Relaxed structures: P4/mmm TiAl(101) on Cmc21 Si2N2O(010)

6 cells of TiAl(101) on 2 of Si2N2O(010), with [13-1] along [001]; the film is strained by +4.3% and −0.7% in the plane and −0.5% along its normal. The learned potential PET-MAD placed the film on the substrate, for up to three pairs of terminations. DFT then relaxed up to 6 Å on each side of the interface, with the rest of the substrate held and the rest of the film rigid, and the same atoms of each slab alone.

The interface (30 Al, 56 N, 28 O, 56 Si and 30 Ti atoms), relaxed in r2SCAN+rVV10:
200
Lattice="-9.6977 0 0 -4.8488 -8.8743 0 0 0 43.2" pbc="T T F"
O -9.278 -4.438 7.149
O -4.429 -4.438 7.149
N -11.4 -6.299 7.164
N -6.551 -6.299 7.164
N -6.549 -2.571 7.16
N -1.7 -2.571 7.16
Si -9.896 -5.891 7.521
Si -5.048 -5.891 7.521
Si -9.896 -2.983 7.52
Si -5.047 -2.983 7.52
O -7.172 0.001 8.057
O -2.323 0.001 8.057
Si -12.106 -7.269 8.328
Si -7.257 -7.269 8.328
Si -7.256 -1.605 8.326
Si -2.407 -1.605 8.326
N -8.926 -6.816 8.545
N -4.077 -6.816 8.545
N -8.926 -2.057 8.543
N -4.077 -2.057 8.543
N -11.377 -6.979 9.912
N -6.528 -6.979 9.912
N -6.528 -1.897 9.912
N -1.679 -1.897 9.912
Si -9.7 -7.303 10.04
Si -4.851 -7.303 10.04
Si -9.699 -1.571 10.037
Si -4.85 -1.571 10.037
O -9.392 0 10.281
O -4.543 0 10.281
O -11.881 -4.438 10.782
O -7.032 -4.438 10.782
Si -12.12 -6.017 11.125
Si -7.271 -6.017 11.125
Si -7.271 -2.859 11.126
Si -2.422 -2.859 11.126
N -8.947 -6.378 11.282
N -4.098 -6.378 11.282
N -8.947 -2.494 11.282
N -4.098 -2.494 11.282
N -11.373 -6.367 12.643
N -6.524 -6.367 12.643
N -6.524 -2.507 12.643
N -1.675 -2.507 12.643
Si -9.699 -6.005 12.79
Si -4.85 -6.005 12.79
Si -9.699 -2.869 12.79
Si -4.85 -2.869 12.79
O -9.443 -4.437 13.131
O -4.594 -4.437 13.131
O -7.019 0 13.534
O -2.17 0 13.534
Si -12.123 -7.306 13.875
Si -7.274 -7.306 13.875
Si -7.274 -1.568 13.875
Si -2.425 -1.568 13.875
N -8.948 -6.944 14.023
N -4.1 -6.944 14.023
N -8.948 -1.93 14.023
N -4.1 -1.93 14.023
N -11.373 -6.944 15.387
N -6.524 -6.944 15.387
N -6.524 -1.93 15.387
N -1.675 -1.93 15.387
Si -9.699 -7.306 15.535
Si -4.85 -7.306 15.535
Si -9.699 -1.568 15.535
Si -4.85 -1.568 15.535
O -9.443 0 15.876
O -4.594 0 15.876
O -11.867 -4.437 16.279
O -7.019 -4.437 16.279
Si -12.123 -6.005 16.62
Si -7.274 -6.005 16.62
Si -7.274 -2.869 16.62
Si -2.425 -2.869 16.62
N -8.948 -6.367 16.767
N -4.1 -6.367 16.767
N -8.949 -2.507 16.767
N -4.1 -2.507 16.767
N -11.373 -6.367 18.132
N -6.524 -6.367 18.132
N -6.524 -2.507 18.132
N -1.675 -2.507 18.132
Si -9.699 -6.005 18.28
Si -4.85 -6.005 18.28
Si -9.699 -2.869 18.28
Si -4.85 -2.869 18.28
O -9.443 -4.437 18.62
O -4.594 -4.437 18.62
O -7.019 0 19.024
O -2.17 0 19.024
Si -12.123 -7.306 19.364
Si -7.274 -7.306 19.364
Si -7.274 -1.568 19.364
Si -2.425 -1.568 19.364
N -8.948 -6.944 19.512
N -4.1 -6.944 19.512
N -8.948 -1.93 19.512
N -4.1 -1.93 19.512
N -11.369 -6.968 20.885
N -6.515 -6.922 20.866
N -6.516 -1.938 20.875
N -1.687 -1.933 20.872
Si -9.689 -7.312 21.031
Si -4.848 -7.309 21.027
Si -9.706 -1.571 21.009
Si -4.848 -1.571 21.036
O -9.454 -0.004 21.369
O -4.581 -0.005 21.373
O -11.933 -4.46 21.675
O -6.946 -4.431 21.911
Si -12.113 -6.014 22.106
Si -7.256 -6.016 22.126
Si -2.456 -2.901 22.073
Si -7.254 -2.847 22.136
N -8.939 -2.547 22.183
N -8.934 -6.361 22.258
N -4.089 -6.391 22.289
N -4.126 -2.516 22.304
N -6.508 -6.506 23.609
N -11.32 -6.318 23.615
N -1.687 -2.6 23.559
Si -9.714 -2.846 23.689
N -6.507 -2.358 23.653
Si -4.878 -6.076 23.786
Si -9.643 -5.951 23.786
Si -4.854 -2.841 23.848
O -9.344 -4.381 24.079
O -2.584 -0.119 24.076
O -4.795 -4.464 24.197
O -12 -8.751 24.76
Si -7.341 -7.507 24.777
N -9.089 -1.749 24.799
Si -2.362 -1.589 24.793
Si -7.401 -1.524 24.895
Si -12.055 -7.097 24.972
N -8.869 -6.758 25.092
N -4.057 -6.712 25.139
N -3.939 -2.297 25.227
Ti -4.594 -4.578 26.434
Ti -9.576 -1.553 26.685
Al -4.718 -7.357 26.833
Ti -7.244 -5.932 26.832
Al -4.678 -1.388 26.809
Ti -9.589 -7.389 26.879
Al -9.601 -4.301 27.034
Al -6.996 -2.978 26.974
Ti -2.37 -2.924 26.985
Ti -7.029 -0.075 26.992
Al -7.075 -8.791 27.059
Al -11.856 -5.772 27.091
Al -5.372 -5.888 29.046
Ti -5.346 -8.844 29.122
Ti -5.332 -2.933 29.079
Al -10.221 -8.863 29.209
Ti -12.656 -7.385 29.163
Al -7.792 -7.358 29.173
Ti -10.216 -5.864 29.231
Ti -7.812 -4.428 29.182
Al -2.979 -4.411 29.197
Al -10.254 -2.933 29.205
Al -7.81 -1.519 29.168
Ti -2.97 -1.426 29.188
Al -10.94 -7.424 31.466
Ti -6.091 -7.424 31.466
Al -8.516 -5.945 31.466
Ti -3.667 -5.945 31.466
Ti -10.94 -4.466 31.466
Al -6.091 -4.466 31.466
Ti -8.516 -2.987 31.466
Al -3.667 -2.987 31.466
Ti -6.091 -1.508 31.466
Al -1.243 -1.508 31.466
Al -8.516 -0.029 31.466
Ti -3.667 -0.029 31.466
Ti -9.242 -7.457 33.739
Ti -6.818 -5.978 33.739
Ti -4.393 -4.499 33.739
Ti -1.969 -3.02 33.739
Ti -9.242 -1.541 33.739
Ti -6.818 -0.061 33.739
Al -4.383 -7.456 33.76
Al -11.656 -5.977 33.76
Al -9.232 -4.498 33.76
Al -6.807 -3.019 33.76
Al -4.383 -1.54 33.76
Al -1.958 -0.061 33.76
Ti -12.352 -7.48 35.991
Ti -9.927 -6.001 35.991
Ti -7.503 -4.521 35.991
Ti -5.078 -3.043 35.991
Ti -2.654 -1.563 35.991
Ti -0.229 -0.084 35.991
Al -7.516 -7.515 36.093
Al -5.091 -6.036 36.093
Al -2.667 -4.556 36.093
Al -9.94 -3.077 36.093
Al -7.516 -1.598 36.093
Al -5.091 -0.119 36.093

The strained slab of P4/mmm TiAl(101) alone (30 Al and 30 Ti atoms), relaxed in r2SCAN+rVV10:
60
Lattice="-9.6977 0 0 -4.8488 -8.8743 0 0 0 22.4" pbc="T T F"
Al -7.064 -8.766 6.581
Al -4.639 -7.287 6.581
Al -11.912 -5.808 6.581
Al -9.488 -4.329 6.581
Al -7.063 -2.85 6.581
Al -4.639 -1.371 6.581
Ti -11.92 -8.818 6.692
Ti -9.495 -7.339 6.692
Ti -7.071 -5.861 6.692
Ti -4.647 -4.381 6.692
Ti -2.222 -2.902 6.692
Ti -9.495 -1.423 6.692
Al -10.201 -8.852 8.906
Ti -5.345 -8.842 8.914
Ti -12.618 -7.362 8.914
Al -7.776 -7.374 8.907
Ti -10.194 -5.884 8.914
Al -5.352 -5.895 8.907
Ti -7.769 -4.404 8.914
Al -2.928 -4.415 8.906
Al -10.201 -2.936 8.906
Ti -5.345 -2.925 8.914
Al -7.776 -1.457 8.906
Ti -2.92 -1.446 8.914
Al -10.917 -7.413 11.2
Ti -6.068 -7.413 11.2
Al -8.492 -5.934 11.2
Ti -3.643 -5.934 11.2
Ti -10.917 -4.455 11.2
Al -6.068 -4.455 11.2
Ti -8.492 -2.976 11.2
Al -3.643 -2.976 11.2
Ti -6.068 -1.497 11.2
Al -1.219 -1.497 11.2
Al -8.492 -0.018 11.2
Ti -3.643 -0.018 11.2
Ti -9.219 -7.446 13.474
Al -4.359 -7.446 13.495
Al -11.633 -5.967 13.495
Ti -6.794 -5.967 13.474
Al -9.208 -4.488 13.495
Ti -4.37 -4.488 13.474
Al -6.784 -3.009 13.495
Ti -1.945 -3.009 13.474
Ti -9.219 -1.53 13.474
Al -4.359 -1.53 13.495
Ti -6.794 -0.051 13.474
Al -1.935 -0.051 13.495
Ti -12.328 -7.469 15.726
Ti -9.903 -5.99 15.726
Ti -7.479 -4.511 15.726
Ti -5.055 -3.032 15.726
Ti -2.63 -1.553 15.726
Ti -0.206 -0.074 15.726
Al -7.492 -7.504 15.828
Al -5.068 -6.025 15.828
Al -2.643 -4.546 15.828
Al -9.917 -3.067 15.828
Al -7.492 -1.588 15.828
Al -5.068 -0.109 15.828

The interface (30 Al, 56 N, 28 O, 56 Si and 30 Ti atoms), relaxed in r2SCAN+rVV10:
200
Lattice="-9.6977 0 0 -4.8488 -8.8743 0 0 0 43.2" pbc="T T F"
O -11.606 -8.872 6.761
O -6.757 -8.872 6.761
N -8.96 -7.148 7.304
N -4.111 -7.148 7.304
N -8.959 -1.725 7.304
N -4.11 -1.725 7.304
Si -12.264 -7.533 7.434
Si -7.415 -7.533 7.434
Si -7.413 -1.339 7.431
Si -2.564 -1.339 7.431
N -11.347 -6.918 8.678
N -6.498 -6.918 8.678
N -6.497 -1.954 8.676
N -1.649 -1.954 8.676
Si -9.667 -7.328 8.812
Si -4.818 -7.328 8.812
Si -9.666 -1.543 8.812
Si -4.817 -1.543 8.812
O -14.429 -8.873 9.372
O -9.58 -8.873 9.372
O -11.83 -4.436 9.565
O -6.981 -4.436 9.565
Si -12.13 -5.982 9.918
Si -7.281 -5.982 9.918
Si -7.281 -2.89 9.918
Si -2.433 -2.89 9.918
N -8.947 -6.341 10.045
N -4.098 -6.341 10.045
N -8.948 -2.53 10.046
N -4.099 -2.53 10.046
N -11.372 -6.362 11.416
N -6.524 -6.362 11.416
N -6.523 -2.512 11.415
N -1.674 -2.512 11.415
Si -9.698 -6.002 11.56
Si -4.849 -6.002 11.56
Si -9.698 -2.872 11.56
Si -4.849 -2.872 11.56
O -9.451 -4.437 11.917
O -4.603 -4.437 11.917
O -7.019 0 12.301
O -2.17 0 12.301
Si -12.123 -7.306 12.641
Si -7.274 -7.306 12.641
Si -7.274 -1.568 12.641
Si -2.425 -1.568 12.641
N -8.948 -6.944 12.789
N -4.1 -6.944 12.789
N -8.948 -1.93 12.789
N -4.1 -1.93 12.789
N -11.373 -6.944 14.154
N -6.524 -6.944 14.154
N -6.524 -1.93 14.154
N -1.675 -1.93 14.154
Si -9.699 -7.306 14.301
Si -4.85 -7.306 14.301
Si -9.699 -1.568 14.301
Si -4.85 -1.568 14.301
O -9.443 0 14.642
O -4.594 0 14.642
O -11.867 -4.437 15.046
O -7.019 -4.437 15.046
Si -12.123 -6.005 15.386
Si -7.274 -6.005 15.386
Si -7.274 -2.869 15.386
Si -2.425 -2.869 15.386
N -8.948 -6.367 15.533
N -4.1 -6.367 15.533
N -8.949 -2.507 15.533
N -4.1 -2.507 15.533
N -11.373 -6.367 16.898
N -6.524 -6.367 16.898
N -6.524 -2.507 16.898
N -1.675 -2.507 16.898
Si -9.699 -6.005 17.046
Si -4.85 -6.005 17.046
Si -9.699 -2.869 17.046
Si -4.85 -2.869 17.046
O -9.443 -4.437 17.387
O -4.594 -4.437 17.387
O -7.019 0 17.79
O -2.17 0 17.79
Si -12.123 -7.306 18.131
Si -7.274 -7.306 18.131
Si -7.274 -1.568 18.131
Si -2.425 -1.568 18.131
N -8.948 -6.944 18.278
N -4.1 -6.944 18.278
N -8.948 -1.93 18.278
N -4.1 -1.93 18.278
N -11.373 -6.944 19.643
N -6.524 -6.944 19.643
N -6.524 -1.93 19.643
N -1.675 -1.93 19.643
Si -9.699 -7.306 19.791
Si -4.85 -7.306 19.791
Si -9.699 -1.568 19.791
Si -4.85 -1.568 19.791
O -14.291 -8.873 20.133
O -4.595 -0.002 20.134
O -7.043 -4.437 20.489
O -11.829 -4.441 20.589
Si -12.115 -6.014 20.885
Si -7.274 -5.998 20.882
Si -7.277 -2.877 20.88
Si -2.421 -2.868 20.878
N -8.942 -6.386 21.032
N -4.101 -6.346 21.001
N -8.945 -2.491 21.033
N -4.102 -2.532 20.993
N -11.367 -6.441 22.388
N -6.524 -6.277 22.422
N -6.531 -2.59 22.418
N -1.673 -2.442 22.38
Si -9.714 -6.014 22.528
Si -4.839 -5.966 22.507
Si -9.717 -2.871 22.525
Si -4.845 -2.884 22.503
O -9.527 -4.441 22.82
O -4.52 -4.424 22.875
O -7.133 -8.761 23.133
O -7.177 -0.111 23.132
Si -2.461 -1.448 23.545
Si -12.145 -7.426 23.569
Si -7.266 -7.226 23.674
N -4.082 -6.907 23.711
N -4.107 -1.903 23.679
Si -7.259 -1.646 23.678
N -8.939 -6.827 23.822
N -8.933 -2.065 23.827
N -11.427 -7.302 25.112
N -1.753 -1.632 25.088
Si -4.78 -7.164 25.241
N -6.489 -6.988 25.207
N -6.467 -1.87 25.208
Si -9.765 -1.574 25.232
Si -9.716 -7.253 25.298
Si -4.739 -1.686 25.259
O -14.158 -8.831 25.419
O -4.359 -0.019 25.506
Ti -11.738 -7.246 27.03
Ti -2.07 -1.696 27.007
Al -6.927 -7.308 27.085
Ti -6.815 -4.514 27.065
Al -6.874 -1.529 27.082
Al -4.371 -5.846 27.319
Al -11.695 -4.416 27.33
Al -9.246 -3.018 27.282
Al -9.263 -8.796 27.382
Ti -4.442 -3.063 27.433
Ti -9.25 -0.093 27.402
Ti -9.288 -5.844 27.458
Ti -7.529 -8.871 29.39
Ti -7.539 -2.985 29.416
Ti -5.16 -7.39 29.514
Al -7.532 -5.92 29.521
Al -10.01 -1.55 29.538
Ti -5.128 -1.493 29.509
Al -7.525 -0.011 29.523
Al -10.005 -7.412 29.558
Ti -12.417 -5.925 29.551
Ti -9.984 -4.453 29.621
Al -5.171 -4.492 29.579
Al -2.715 -3.003 29.556
Al -13.121 -7.478 31.817
Ti -8.272 -7.478 31.817
Al -10.696 -5.999 31.817
Ti -5.848 -5.999 31.817
Al -8.272 -4.519 31.817
Ti -3.423 -4.519 31.817
Ti -10.696 -3.04 31.817
Al -5.848 -3.04 31.817
Ti -8.272 -1.561 31.817
Al -3.423 -1.561 31.817
Ti -5.847 -0.082 31.817
Al -0.999 -0.082 31.817
Ti -11.423 -7.511 34.091
Al -6.563 -7.51 34.112
Ti -8.998 -6.032 34.091
Al -4.139 -6.031 34.112
Al -11.412 -4.552 34.112
Ti -6.574 -4.552 34.091
Al -8.988 -3.073 34.112
Ti -4.149 -3.073 34.091
Al -6.563 -1.594 34.112
Ti -1.725 -1.594 34.091
Ti -8.998 -0.115 34.091
Al -4.139 -0.115 34.112
Ti -4.834 -7.533 36.343
Ti -12.107 -6.054 36.343
Ti -9.683 -4.575 36.343
Ti -7.259 -3.096 36.343
Ti -4.834 -1.617 36.343
Ti -2.41 -0.138 36.343
Al -9.696 -7.568 36.445
Al -7.272 -6.089 36.445
Al -4.847 -4.61 36.445
Al -2.423 -3.131 36.445
Al -9.696 -1.652 36.445
Al -7.272 -0.173 36.445
